Relaxed structures from a DFT study of the reaction Ge2H6(g) → GeH3* + GeH3* (dissociative adsorption; the two halves go to the two atoms of one dimer) at whichever two nearby dimer atoms give the lowest path (bare Ge and bare Ge) on clean Ge(001)-2×1, strained by +1.5% in its plane

They can include metastable forms and reference structures, such as a clean host or a free molecule. Learned potentials proposed many of the starting structures, and made any amorphous part.

A slab (Ge114H38), relaxed in r2SCAN+rVV10 with the first 64 atoms held:
152
Lattice="16.241 0 0 0 16.241 0 0 0 27.5" pbc="T T F"
H 2.03 0.848 6
H 6.09 0.848 6
H 10.151 0.848 6
H 14.211 0.848 6
H 2.03 3.212 6
H 6.09 3.212 6
H 10.151 3.212 6
H 14.211 3.212 6
H 2.03 4.908 6
H 6.09 4.908 6
H 10.151 4.908 6
H 14.211 4.908 6
H 2.03 7.272 6
H 6.09 7.272 6
H 10.151 7.272 6
H 14.211 7.272 6
H 2.03 8.969 6
H 6.09 8.969 6
H 10.151 8.969 6
H 14.211 8.969 6
H 2.03 11.333 6
H 6.09 11.333 6
H 10.151 11.333 6
H 14.211 11.333 6
H 2.03 13.029 6
H 6.09 13.029 6
H 10.151 13.029 6
H 14.211 13.029 6
H 2.03 15.393 6
H 6.09 15.393 6
H 10.151 15.393 6
H 14.211 15.393 6
Ge 2.03 2.03 6.987
Ge 6.09 2.03 6.987
Ge 10.151 2.03 6.987
Ge 14.211 2.03 6.987
Ge 2.03 6.09 6.987
Ge 6.09 6.09 6.987
Ge 10.151 6.09 6.987
Ge 14.211 6.09 6.987
Ge 2.03 10.151 6.987
Ge 6.09 10.151 6.987
Ge 10.151 10.151 6.987
Ge 14.211 10.151 6.987
Ge 2.03 14.211 6.987
Ge 6.09 14.211 6.987
Ge 10.151 14.211 6.987
Ge 14.211 14.211 6.987
Ge 0 2.03 8.387
Ge 4.06 2.03 8.387
Ge 8.12 2.03 8.387
Ge 12.181 2.03 8.387
Ge 0 6.09 8.387
Ge 4.06 6.09 8.387
Ge 8.12 6.09 8.387
Ge 12.181 6.09 8.387
Ge 0 10.151 8.387
Ge 4.06 10.151 8.387
Ge 8.12 10.151 8.387
Ge 12.181 10.151 8.387
Ge 0 14.211 8.387
Ge 4.06 14.211 8.387
Ge 8.12 14.211 8.387
Ge 12.181 14.211 8.387
Ge 4.121 -0.001 9.78
Ge 8.106 0 9.785
Ge 12.246 0 9.779
Ge 16.226 0.003 9.78
Ge 4.072 4.06 9.784
Ge 8.054 4.061 9.78
Ge 12.193 4.06 9.785
Ge 16.177 4.06 9.779
Ge 4.121 8.121 9.781
Ge 8.107 8.121 9.784
Ge 12.247 8.119 9.778
Ge 16.227 8.119 9.781
Ge 4.072 12.18 9.783
Ge 8.056 12.181 9.778
Ge 12.198 12.181 9.781
Ge 16.18 12.181 9.777
Ge 2.058 0.003 11.079
Ge 10.187 0 11.081
Ge 1.994 4.06 11.083
Ge 10.112 4.06 11.081
Ge 2.06 8.121 11.082
Ge 10.189 8.119 11.078
Ge 1.995 12.18 11.081
Ge 10.118 12.182 11.074
Ge 6.117 -0.001 11.278
Ge 14.241 -0.001 11.276
Ge 6.06 4.06 11.279
Ge 14.183 4.059 11.277
Ge 6.118 8.121 11.278
Ge 14.242 8.12 11.276
Ge 6.062 12.18 11.275
Ge 14.186 12.181 11.274
Ge 2.039 10.147 12.449
Ge 10.16 10.153 12.442
Ge 2.037 14.217 12.441
Ge 2.03 2.031 12.456
Ge 10.151 2.03 12.455
Ge 2.029 6.089 12.452
Ge 10.151 6.092 12.454
Ge 10.153 14.208 12.45
Ge 6.088 2.029 12.727
Ge 14.215 2.029 12.726
Ge 6.089 6.092 12.729
Ge 14.213 6.09 12.726
Ge 6.091 10.152 12.726
Ge 14.225 10.151 12.722
Ge 6.087 14.208 12.728
Ge 14.225 14.21 12.725
Ge 3.964 1.901 14.047
Ge 12.087 1.908 14.041
Ge 0.1 2.151 14.047
Ge 8.215 2.155 14.043
Ge 0.098 5.963 14.042
Ge 8.216 5.968 14.045
Ge 3.961 6.215 14.044
Ge 12.086 6.216 14.041
Ge 3.951 10.028 14.02
Ge 12.094 10.025 14.031
Ge 0.108 10.286 14.041
Ge 8.229 10.275 14.024
Ge 0.112 14.074 14.042
Ge 8.219 14.088 14.039
Ge 3.944 14.333 14.012
Ge 12.093 14.34 14.035
Ge 9.116 0.002 14.813
Ge 3.064 4.058 14.818
Ge 11.187 4.062 14.813
Ge 0.995 8.124 14.794
Ge 9.119 8.122 14.811
Ge 11.205 12.182 14.804
Ge 1.005 16.233 14.803
Ge 3.111 12.182 14.919
Ge 11.519 0.001 15.623
Ge 0.662 4.059 15.628
Ge 8.784 4.06 15.627
Ge 3.384 8.132 15.61
Ge 11.52 8.125 15.623
Ge 8.805 12.177 15.607
Ge 3.399 16.223 15.616
Ge 0.637 12.179 15.665
H 6.397 9.556 16.426
H 3.764 12.106 16.711
H 5.905 13.349 16.661
Ge 5.129 12.346 17.503
Ge 6.169 10.196 17.788
H 7.5 10.401 18.499
H 5.248 9.326 18.631
H 4.65 12.995 18.797

A slab (Ge114H38), relaxed in r2SCAN+rVV10 with the first 64 atoms held:
152
Lattice="16.241 0 0 0 16.241 0 0 0 27.5" pbc="T T F"
H 2.03 0.848 6
H 6.09 0.848 6
H 10.151 0.848 6
H 14.211 0.848 6
H 2.03 3.212 6
H 6.09 3.212 6
H 10.151 3.212 6
H 14.211 3.212 6
H 2.03 4.908 6
H 6.09 4.908 6
H 10.151 4.908 6
H 14.211 4.908 6
H 2.03 7.272 6
H 6.09 7.272 6
H 10.151 7.272 6
H 14.211 7.272 6
H 2.03 8.969 6
H 6.09 8.969 6
H 10.151 8.969 6
H 14.211 8.969 6
H 2.03 11.333 6
H 6.09 11.333 6
H 10.151 11.333 6
H 14.211 11.333 6
H 2.03 13.029 6
H 6.09 13.029 6
H 10.151 13.029 6
H 14.211 13.029 6
H 2.03 15.393 6
H 6.09 15.393 6
H 10.151 15.393 6
H 14.211 15.393 6
Ge 2.03 2.03 6.987
Ge 6.09 2.03 6.987
Ge 10.151 2.03 6.987
Ge 14.211 2.03 6.987
Ge 2.03 6.09 6.987
Ge 6.09 6.09 6.987
Ge 10.151 6.09 6.987
Ge 14.211 6.09 6.987
Ge 2.03 10.151 6.987
Ge 6.09 10.151 6.987
Ge 10.151 10.151 6.987
Ge 14.211 10.151 6.987
Ge 2.03 14.211 6.987
Ge 6.09 14.211 6.987
Ge 10.151 14.211 6.987
Ge 14.211 14.211 6.987
Ge 0 2.03 8.387
Ge 4.06 2.03 8.387
Ge 8.12 2.03 8.387
Ge 12.181 2.03 8.387
Ge 0 6.09 8.387
Ge 4.06 6.09 8.387
Ge 8.12 6.09 8.387
Ge 12.181 6.09 8.387
Ge 0 10.151 8.387
Ge 4.06 10.151 8.387
Ge 8.12 10.151 8.387
Ge 12.181 10.151 8.387
Ge 0 14.211 8.387
Ge 4.06 14.211 8.387
Ge 8.12 14.211 8.387
Ge 12.181 14.211 8.387
Ge 4.127 0 9.779
Ge 8.109 0 9.784
Ge 12.245 0 9.778
Ge 16.228 0 9.785
Ge 4.074 4.061 9.786
Ge 8.06 4.061 9.781
Ge 12.195 4.056 9.778
Ge 16.174 4.061 9.78
Ge 4.124 8.12 9.778
Ge 8.108 8.121 9.782
Ge 12.242 8.12 9.775
Ge 16.222 8.12 9.782
Ge 4.074 12.18 9.785
Ge 8.06 12.18 9.781
Ge 12.195 12.184 9.778
Ge 16.175 12.181 9.779
Ge 2.07 -0.001 11.081
Ge 10.188 0.001 11.082
Ge 1.992 4.061 11.082
Ge 10.124 4.056 11.079
Ge 2.062 8.119 11.073
Ge 10.187 8.121 11.077
Ge 1.992 12.178 11.08
Ge 10.124 12.185 11.078
Ge 6.121 0 11.279
Ge 14.238 0.001 11.277
Ge 6.064 4.063 11.28
Ge 14.177 4.06 11.276
Ge 6.117 8.12 11.275
Ge 14.233 8.12 11.275
Ge 6.063 12.179 11.279
Ge 14.178 12.183 11.274
Ge 10.15 6.083 12.434
Ge 2.02 10.143 12.449
Ge 10.148 10.158 12.437
Ge 2.028 2.03 12.455
Ge 10.151 2.028 12.456
Ge 2.021 6.096 12.452
Ge 2.029 14.208 12.454
Ge 10.152 14.214 12.452
Ge 6.092 2.031 12.728
Ge 14.203 2.031 12.726
Ge 6.093 6.094 12.731
Ge 14.187 6.089 12.725
Ge 6.09 10.147 12.727
Ge 14.19 10.152 12.719
Ge 6.092 14.209 12.729
Ge 14.206 14.212 12.726
Ge 3.965 1.906 14.043
Ge 12.079 1.908 14.049
Ge 0.09 2.153 14.04
Ge 8.217 2.158 14.046
Ge 0.076 5.959 14.032
Ge 8.249 5.97 13.999
Ge 3.954 6.214 14.041
Ge 12.063 6.229 14.046
Ge 3.951 10.027 14.033
Ge 12.068 10.015 14.043
Ge 0.076 10.283 14.03
Ge 8.243 10.268 13.998
Ge 0.093 14.087 14.04
Ge 8.219 14.085 14.044
Ge 3.965 14.336 14.044
Ge 12.081 14.341 14.044
Ge 0.992 0 14.813
Ge 9.116 0.001 14.82
Ge 3.058 4.057 14.814
Ge 11.171 4.067 14.8
Ge 0.943 8.122 14.802
Ge 3.058 12.183 14.812
Ge 11.183 12.179 14.792
Ge 9.078 8.121 14.934
H 6.126 7.806 15.546
Ge 3.394 0.001 15.628
Ge 11.518 0.002 15.632
Ge 0.654 4.06 15.624
Ge 8.779 4.08 15.609
Ge 3.338 8.123 15.608
Ge 0.655 12.179 15.625
Ge 8.793 12.161 15.597
Ge 11.554 8.126 15.684
H 5.673 11.208 16.649
H 8.285 8.206 16.658
Ge 6.685 8.145 16.918
Ge 6.005 10.277 17.807
H 6.548 6.95 17.856
H 7.131 10.855 18.65
H 4.767 10.039 18.662

A slab (Ge114H38), relaxed in r2SCAN+rVV10 with the first 64 atoms held:
152
Lattice="16.241 0 0 0 16.241 0 0 0 27.5" pbc="T T F"
H 2.03 0.848 6
H 6.09 0.848 6
H 10.151 0.848 6
H 14.211 0.848 6
H 2.03 3.212 6
H 6.09 3.212 6
H 10.151 3.212 6
H 14.211 3.212 6
H 2.03 4.908 6
H 6.09 4.908 6
H 10.151 4.908 6
H 14.211 4.908 6
H 2.03 7.272 6
H 6.09 7.272 6
H 10.151 7.272 6
H 14.211 7.272 6
H 2.03 8.969 6
H 6.09 8.969 6
H 10.151 8.969 6
H 14.211 8.969 6
H 2.03 11.333 6
H 6.09 11.333 6
H 10.151 11.333 6
H 14.211 11.333 6
H 2.03 13.029 6
H 6.09 13.029 6
H 10.151 13.029 6
H 14.211 13.029 6
H 2.03 15.393 6
H 6.09 15.393 6
H 10.151 15.393 6
H 14.211 15.393 6
Ge 2.03 2.03 6.987
Ge 6.09 2.03 6.987
Ge 10.151 2.03 6.987
Ge 14.211 2.03 6.987
Ge 2.03 6.09 6.987
Ge 6.09 6.09 6.987
Ge 10.151 6.09 6.987
Ge 14.211 6.09 6.987
Ge 2.03 10.151 6.987
Ge 6.09 10.151 6.987
Ge 10.151 10.151 6.987
Ge 14.211 10.151 6.987
Ge 2.03 14.211 6.987
Ge 6.09 14.211 6.987
Ge 10.151 14.211 6.987
Ge 14.211 14.211 6.987
Ge 0 2.03 8.387
Ge 4.06 2.03 8.387
Ge 8.12 2.03 8.387
Ge 12.181 2.03 8.387
Ge 0 6.09 8.387
Ge 4.06 6.09 8.387
Ge 8.12 6.09 8.387
Ge 12.181 6.09 8.387
Ge 0 10.151 8.387
Ge 4.06 10.151 8.387
Ge 8.12 10.151 8.387
Ge 12.181 10.151 8.387
Ge 0 14.211 8.387
Ge 4.06 14.211 8.387
Ge 8.12 14.211 8.387
Ge 12.181 14.211 8.387
Ge 4.124 0 9.777
Ge 8.108 0 9.783
Ge 12.245 0 9.778
Ge 16.226 0 9.784
Ge 4.072 4.06 9.783
Ge 8.058 4.061 9.779
Ge 12.195 4.058 9.782
Ge 16.174 4.06 9.779
Ge 4.125 8.12 9.778
Ge 8.109 8.121 9.783
Ge 12.243 8.12 9.778
Ge 16.226 8.121 9.785
Ge 4.074 12.18 9.784
Ge 8.06 12.18 9.78
Ge 12.198 12.183 9.78
Ge 16.175 12.18 9.78
Ge 2.066 0 11.078
Ge 10.188 0.002 11.08
Ge 1.992 4.061 11.08
Ge 10.119 4.059 11.079
Ge 2.067 8.122 11.079
Ge 10.187 8.123 11.082
Ge 1.993 12.179 11.081
Ge 10.124 12.183 11.078
Ge 6.118 0.002 11.274
Ge 14.238 0 11.278
Ge 6.061 4.06 11.275
Ge 14.18 4.061 11.278
Ge 6.119 8.121 11.274
Ge 14.236 8.121 11.278
Ge 6.063 12.179 11.276
Ge 14.18 12.179 11.279
Ge 10.145 6.087 12.443
Ge 10.147 10.16 12.445
Ge 2.029 14.211 12.449
Ge 10.153 14.213 12.447
Ge 2.028 2.03 12.452
Ge 10.15 2.029 12.454
Ge 2.027 6.092 12.451
Ge 2.03 10.149 12.456
Ge 6.089 2.031 12.724
Ge 14.206 2.03 12.726
Ge 6.087 6.09 12.722
Ge 14.199 6.091 12.727
Ge 6.091 10.149 12.724
Ge 14.197 10.149 12.73
Ge 6.086 14.212 12.72
Ge 14.207 14.21 12.728
Ge 3.963 1.906 14.04
Ge 12.08 1.905 14.047
Ge 0.093 2.153 14.04
Ge 8.214 2.156 14.042
Ge 0.091 5.966 14.039
Ge 8.226 5.956 14.008
Ge 3.962 6.215 14.04
Ge 12.07 6.22 14.042
Ge 3.967 10.027 14.045
Ge 0.091 10.273 14.04
Ge 8.233 10.27 14.007
Ge 0.096 14.086 14.039
Ge 8.214 14.092 14.027
Ge 3.961 14.336 14.039
Ge 12.079 14.333 14.044
Ge 12.069 10.015 14.052
Ge 0.993 -0.001 14.812
Ge 9.113 0.001 14.815
Ge 3.063 4.06 14.812
Ge 11.175 4.063 14.801
Ge 0.989 8.119 14.817
Ge 3.065 12.181 14.812
Ge 11.178 12.176 14.806
Ge 9.059 8.111 14.908
Ge 3.395 0.001 15.625
Ge 11.514 -0.002 15.628
Ge 0.662 4.06 15.623
Ge 8.781 4.071 15.61
Ge 3.395 8.119 15.626
Ge 0.666 12.18 15.622
Ge 8.773 12.182 15.592
Ge 11.525 8.111 15.661
H 8.259 7.95 16.631
H 6.539 9.691 16.963
Ge 7.576 8.883 17.728
H 10.454 10.389 17.792
H 6.891 7.863 18.633
Ge 9.339 10.127 18.791
H 8.766 11.438 19.308
H 9.866 9.288 19.95

A slab (Ge114H38), relaxed in r2SCAN+rVV10 with the first 64 atoms held:
152
Lattice="16.241 0 0 0 16.241 0 0 0 27.5" pbc="T T F"
H 2.03 0.848 6
H 6.09 0.848 6
H 10.151 0.848 6
H 14.211 0.848 6
H 2.03 3.212 6
H 6.09 3.212 6
H 10.151 3.212 6
H 14.211 3.212 6
H 2.03 4.908 6
H 6.09 4.908 6
H 10.151 4.908 6
H 14.211 4.908 6
H 2.03 7.272 6
H 6.09 7.272 6
H 10.151 7.272 6
H 14.211 7.272 6
H 2.03 8.969 6
H 6.09 8.969 6
H 10.151 8.969 6
H 14.211 8.969 6
H 2.03 11.333 6
H 6.09 11.333 6
H 10.151 11.333 6
H 14.211 11.333 6
H 2.03 13.029 6
H 6.09 13.029 6
H 10.151 13.029 6
H 14.211 13.029 6
H 2.03 15.393 6
H 6.09 15.393 6
H 10.151 15.393 6
H 14.211 15.393 6
Ge 2.03 2.03 6.987
Ge 6.09 2.03 6.987
Ge 10.151 2.03 6.987
Ge 14.211 2.03 6.987
Ge 2.03 6.09 6.987
Ge 6.09 6.09 6.987
Ge 10.151 6.09 6.987
Ge 14.211 6.09 6.987
Ge 2.03 10.151 6.987
Ge 6.09 10.151 6.987
Ge 10.151 10.151 6.987
Ge 14.211 10.151 6.987
Ge 2.03 14.211 6.987
Ge 6.09 14.211 6.987
Ge 10.151 14.211 6.987
Ge 14.211 14.211 6.987
Ge 0 2.03 8.387
Ge 4.06 2.03 8.387
Ge 8.12 2.03 8.387
Ge 12.181 2.03 8.387
Ge 0 6.09 8.387
Ge 4.06 6.09 8.387
Ge 8.12 6.09 8.387
Ge 12.181 6.09 8.387
Ge 0 10.151 8.387
Ge 4.06 10.151 8.387
Ge 8.12 10.151 8.387
Ge 12.181 10.151 8.387
Ge 0 14.211 8.387
Ge 4.06 14.211 8.387
Ge 8.12 14.211 8.387
Ge 12.181 14.211 8.387
Ge 4.113 0.003 9.771
Ge 8.099 0.001 9.776
Ge 16.222 0.001 9.782
Ge 4.079 4.062 9.791
Ge 8.064 4.06 9.785
Ge 12.192 4.055 9.787
Ge 16.176 4.061 9.779
Ge 4.116 8.117 9.774
Ge 8.101 8.119 9.78
Ge 12.229 8.127 9.791
Ge 16.22 8.12 9.785
Ge 4.075 12.18 9.782
Ge 8.08 12.18 9.78
Ge 12.22 12.183 9.769
Ge 16.181 12.181 9.779
Ge 12.239 16.237 9.782
Ge 2.06 0.003 11.078
Ge 10.167 0.005 11.08
Ge 1.993 4.064 11.081
Ge 10.12 4.068 11.096
Ge 2.063 8.118 11.079
Ge 10.157 8.108 11.099
Ge 1.998 12.178 11.084
Ge 10.155 12.168 11.066
Ge 6.108 0.02 11.259
Ge 14.237 0.001 11.279
Ge 6.072 4.075 11.288
Ge 14.182 4.066 11.276
Ge 6.108 8.097 11.264
Ge 14.234 8.119 11.28
Ge 6.077 12.173 11.261
Ge 14.193 12.176 11.282
Ge 10.224 10.164 12.447
Ge 2.031 14.213 12.447
Ge 10.229 14.197 12.42
Ge 2.031 2.031 12.452
Ge 10.167 2.025 12.464
Ge 2.03 6.092 12.459
Ge 10.129 6.081 12.474
Ge 2.031 10.146 12.456
Ge 6.085 2.036 12.727
Ge 14.216 2.035 12.722
Ge 14.189 6.09 12.73
Ge 6.066 10.137 12.694
Ge 14.198 10.144 12.732
Ge 6.047 14.219 12.68
Ge 14.218 14.215 12.725
Ge 6.118 6.096 12.761
Ge 3.96 1.913 14.043
Ge 0.097 2.158 14.042
Ge 8.211 2.204 14.048
Ge 0.084 5.964 14.036
Ge 3.971 6.222 14.046
Ge 8.212 10.017 13.961
Ge 0.09 10.27 14.034
Ge 0.102 14.087 14.038
Ge 3.954 14.342 14.045
Ge 8.191 14.253 13.961
Ge 12.091 14.318 14.032
Ge 12.097 1.93 14.052
Ge 8.264 6.039 14.059
Ge 12.072 6.262 14.055
Ge 3.964 10.014 14.05
Ge 12.082 10.003 14.055
Ge 0.996 0.003 14.814
Ge 9.219 0.095 14.807
Ge 3.063 4.071 14.814
Ge 11.181 4.096 14.796
Ge 0.985 8.115 14.811
Ge 9.08 12.136 14.779
Ge 3.071 12.175 14.807
Ge 11.562 12.17 15.158
Ge 9.022 8.074 15.277
Ge 3.4 0.009 15.634
Ge 0.661 4.065 15.626
Ge 8.795 4.101 15.603
Ge 3.387 8.114 15.64
Ge 0.669 12.175 15.618
Ge 11.593 16.236 15.618
Ge 11.57 8.131 15.7
H 6.295 8.373 17.092
Ge 7.803 8.331 17.359
Ge 11.852 12.168 17.568
H 13.345 12.155 17.881
H 8.205 9.654 18.016
H 11.199 10.924 18.16
H 11.22 13.413 18.183
H 8.093 7.193 18.334

A slab (Ge114H40), relaxed in r2SCAN+rVV10 with the first 64 atoms held:
154
Lattice="16.241 0 0 0 16.241 0 0 0 27.5" pbc="T T F"
H 2.03 0.848 6
H 6.09 0.848 6
H 10.151 0.848 6
H 14.211 0.848 6
H 2.03 3.212 6
H 6.09 3.212 6
H 10.151 3.212 6
H 14.211 3.212 6
H 2.03 4.908 6
H 6.09 4.908 6
H 10.151 4.908 6
H 14.211 4.908 6
H 2.03 7.272 6
H 6.09 7.272 6
H 10.151 7.272 6
H 14.211 7.272 6
H 2.03 8.969 6
H 6.09 8.969 6
H 10.151 8.969 6
H 14.211 8.969 6
H 2.03 11.333 6
H 6.09 11.333 6
H 10.151 11.333 6
H 14.211 11.333 6
H 2.03 13.029 6
H 6.09 13.029 6
H 10.151 13.029 6
H 14.211 13.029 6
H 2.03 15.393 6
H 6.09 15.393 6
H 10.151 15.393 6
H 14.211 15.393 6
Ge 2.03 2.03 6.987
Ge 6.09 2.03 6.987
Ge 10.151 2.03 6.987
Ge 14.211 2.03 6.987
Ge 2.03 6.09 6.987
Ge 6.09 6.09 6.987
Ge 10.151 6.09 6.987
Ge 14.211 6.09 6.987
Ge 2.03 10.151 6.987
Ge 6.09 10.151 6.987
Ge 10.151 10.151 6.987
Ge 14.211 10.151 6.987
Ge 2.03 14.211 6.987
Ge 6.09 14.211 6.987
Ge 10.151 14.211 6.987
Ge 14.211 14.211 6.987
Ge 0 2.03 8.387
Ge 4.06 2.03 8.387
Ge 8.12 2.03 8.387
Ge 12.181 2.03 8.387
Ge 0 6.09 8.387
Ge 4.06 6.09 8.387
Ge 8.12 6.09 8.387
Ge 12.181 6.09 8.387
Ge 0 10.151 8.387
Ge 4.06 10.151 8.387
Ge 8.12 10.151 8.387
Ge 12.181 10.151 8.387
Ge 0 14.211 8.387
Ge 4.06 14.211 8.387
Ge 8.12 14.211 8.387
Ge 12.181 14.211 8.387
Ge 4.121 0.001 9.777
Ge 8.107 0.004 9.78
Ge 12.24 0.001 9.78
Ge 16.223 0 9.788
Ge 4.079 4.06 9.787
Ge 8.062 4.06 9.78
Ge 12.196 4.056 9.78
Ge 16.181 4.06 9.777
Ge 4.122 8.12 9.779
Ge 8.099 8.118 9.776
Ge 12.229 8.12 9.778
Ge 16.226 8.121 9.787
Ge 4.076 12.18 9.786
Ge 8.074 12.181 9.778
Ge 12.202 12.183 9.777
Ge 16.18 12.182 9.779
Ge 2.065 -0.001 11.081
Ge 10.18 0.002 11.083
Ge 1.997 4.061 11.081
Ge 10.123 4.061 11.081
Ge 2.066 8.12 11.085
Ge 10.166 8.122 11.075
Ge 1.995 12.179 11.084
Ge 10.135 12.18 11.078
Ge 6.118 0.007 11.269
Ge 6.07 4.067 11.284
Ge 14.185 4.054 11.27
Ge 6.116 8.113 11.274
Ge 14.226 8.125 11.271
Ge 6.076 12.175 11.269
Ge 14.187 12.187 11.275
Ge 14.233 16.234 11.285
Ge 10.119 6.088 12.426
Ge 10.152 10.15 12.416
Ge 10.188 14.217 12.429
Ge 2.032 2.03 12.453
Ge 10.156 2.032 12.462
Ge 2.034 6.089 12.456
Ge 2.031 10.15 12.461
Ge 2.031 14.211 12.455
Ge 6.09 2.032 12.728
Ge 14.218 2.029 12.728
Ge 6.109 6.092 12.743
Ge 14.223 6.088 12.709
Ge 6.091 10.148 12.719
Ge 14.211 10.152 12.721
Ge 6.079 14.212 12.706
Ge 14.195 14.209 12.744
Ge 3.964 1.91 14.043
Ge 0.101 2.153 14.045
Ge 0.099 5.962 14.046
Ge 8.26 6.008 14.026
Ge 12.072 6.113 13.979
Ge 3.973 6.22 14.045
Ge 3.97 10.024 14.05
Ge 8.254 10.14 13.966
Ge 12.049 10.16 13.97
Ge 0.093 10.273 14.047
Ge 0.093 14.085 14.043
Ge 8.229 14.185 13.978
Ge 3.964 14.336 14.046
Ge 12.047 14.291 14.031
Ge 12.096 1.888 14.057
Ge 8.214 2.174 14.054
Ge 9.171 0.049 14.828
Ge 11.132 4.009 14.832
Ge 3.069 4.067 14.816
Ge 0.994 8.119 14.817
Ge 3.07 12.179 14.817
Ge 0.997 16.237 14.814
Ge 8.857 8.097 15.217
Ge 11.364 8.134 15.213
Ge 8.939 12.165 15.211
Ge 11.445 12.202 15.22
Ge 3.4 0.003 15.631
Ge 0.665 4.057 15.634
Ge 8.745 4.091 15.617
Ge 3.397 8.119 15.636
Ge 0.666 12.181 15.63
Ge 11.56 16.21 15.621
H 8.388 12.19 16.649
H 11.898 8.106 16.658
H 6.539 8.185 17.51
Ge 8.067 8.171 17.502
Ge 12.249 12.103 17.498
H 13.775 12.089 17.492
H 8.579 9.433 18.19
H 11.745 10.829 18.171
H 8.559 6.95 18.27
H 11.766 13.31 18.296

A slab (Ge114H38), relaxed in r2SCAN+rVV10 with the first 64 atoms held:
152
Lattice="16.241 0 0 0 16.241 0 0 0 27.5" pbc="T T F"
H 2.03 0.848 6
H 6.09 0.848 6
H 10.151 0.848 6
H 14.211 0.848 6
H 2.03 3.212 6
H 6.09 3.212 6
H 10.151 3.212 6
H 14.211 3.212 6
H 2.03 4.908 6
H 6.09 4.908 6
H 10.151 4.908 6
H 14.211 4.908 6
H 2.03 7.272 6
H 6.09 7.272 6
H 10.151 7.272 6
H 14.211 7.272 6
H 2.03 8.969 6
H 6.09 8.969 6
H 10.151 8.969 6
H 14.211 8.969 6
H 2.03 11.333 6
H 6.09 11.333 6
H 10.151 11.333 6
H 14.211 11.333 6
H 2.03 13.029 6
H 6.09 13.029 6
H 10.151 13.029 6
H 14.211 13.029 6
H 2.03 15.393 6
H 6.09 15.393 6
H 10.151 15.393 6
H 14.211 15.393 6
Ge 2.03 2.03 6.987
Ge 6.09 2.03 6.987
Ge 10.151 2.03 6.987
Ge 14.211 2.03 6.987
Ge 2.03 6.09 6.987
Ge 6.09 6.09 6.987
Ge 10.151 6.09 6.987
Ge 14.211 6.09 6.987
Ge 2.03 10.151 6.987
Ge 6.09 10.151 6.987
Ge 10.151 10.151 6.987
Ge 14.211 10.151 6.987
Ge 2.03 14.211 6.987
Ge 6.09 14.211 6.987
Ge 10.151 14.211 6.987
Ge 14.211 14.211 6.987
Ge 0 2.03 8.387
Ge 4.06 2.03 8.387
Ge 8.12 2.03 8.387
Ge 12.181 2.03 8.387
Ge 0 6.09 8.387
Ge 4.06 6.09 8.387
Ge 8.12 6.09 8.387
Ge 12.181 6.09 8.387
Ge 0 10.151 8.387
Ge 4.06 10.151 8.387
Ge 8.12 10.151 8.387
Ge 12.181 10.151 8.387
Ge 0 14.211 8.387
Ge 4.06 14.211 8.387
Ge 8.12 14.211 8.387
Ge 12.181 14.211 8.387
Ge 4.121 0.001 9.776
Ge 8.107 0.003 9.781
Ge 12.239 -0.001 9.782
Ge 16.223 0 9.786
Ge 4.079 4.06 9.786
Ge 8.063 4.061 9.781
Ge 12.194 4.057 9.781
Ge 16.18 4.059 9.776
Ge 4.122 8.119 9.778
Ge 8.1 8.119 9.778
Ge 12.228 8.122 9.781
Ge 16.225 8.12 9.784
Ge 4.076 12.181 9.784
Ge 8.073 12.18 9.781
Ge 12.201 12.182 9.778
Ge 16.179 12.182 9.778
Ge 2.064 0.001 11.079
Ge 10.177 0.001 11.086
Ge 1.996 4.061 11.079
Ge 10.124 4.059 11.086
Ge 2.065 8.121 11.082
Ge 10.165 8.118 11.086
Ge 1.995 12.181 11.081
Ge 10.136 12.183 11.086
Ge 6.117 0.008 11.268
Ge 6.067 4.065 11.281
Ge 14.184 4.052 11.268
Ge 6.115 8.111 11.274
Ge 14.229 8.123 11.269
Ge 6.072 12.178 11.269
Ge 14.186 12.19 11.274
Ge 14.234 16.236 11.281
Ge 10.107 6.088 12.44
Ge 10.151 10.151 12.434
Ge 10.194 14.212 12.441
Ge 2.03 2.031 12.451
Ge 10.15 2.03 12.463
Ge 2.031 6.09 12.453
Ge 2.03 10.151 12.456
Ge 2.029 14.212 12.453
Ge 6.089 2.032 12.727
Ge 14.212 2.029 12.727
Ge 6.104 6.088 12.741
Ge 14.225 6.087 12.707
Ge 6.083 10.15 12.714
Ge 14.218 10.152 12.714
Ge 6.077 14.214 12.707
Ge 14.197 14.213 12.741
Ge 3.963 1.908 14.041
Ge 0.098 2.152 14.041
Ge 0.098 5.962 14.042
Ge 8.243 5.998 14.036
Ge 12.083 6.125 13.989
Ge 3.967 6.217 14.041
Ge 3.966 10.024 14.044
Ge 8.23 10.147 13.981
Ge 12.071 10.157 13.98
Ge 0.093 10.277 14.044
Ge 0.092 14.084 14.041
Ge 8.219 14.176 13.99
Ge 3.962 14.338 14.042
Ge 12.057 14.304 14.036
Ge 12.09 1.887 14.052
Ge 8.211 2.174 14.053
Ge 9.165 0.046 14.82
Ge 11.137 4.015 14.821
Ge 3.065 4.064 14.813
Ge 0.992 8.12 14.81
Ge 3.069 12.18 14.812
Ge 0.995 16.237 14.812
Ge 8.841 8.094 15.211
Ge 11.368 8.137 15.245
Ge 11.46 12.208 15.213
Ge 8.932 12.165 15.251
Ge 3.398 0.003 15.629
Ge 0.662 4.056 15.63
Ge 8.749 4.085 15.622
Ge 3.393 8.119 15.629
Ge 0.666 12.182 15.63
Ge 11.551 16.217 15.62
H 6.5 8.214 17.474
Ge 8.028 8.198 17.487
Ge 12.279 12.096 17.486
H 13.808 12.089 17.469
H 11.788 10.81 18.146
H 8.528 9.478 18.155
H 8.507 6.994 18.292
H 11.796 13.292 18.3
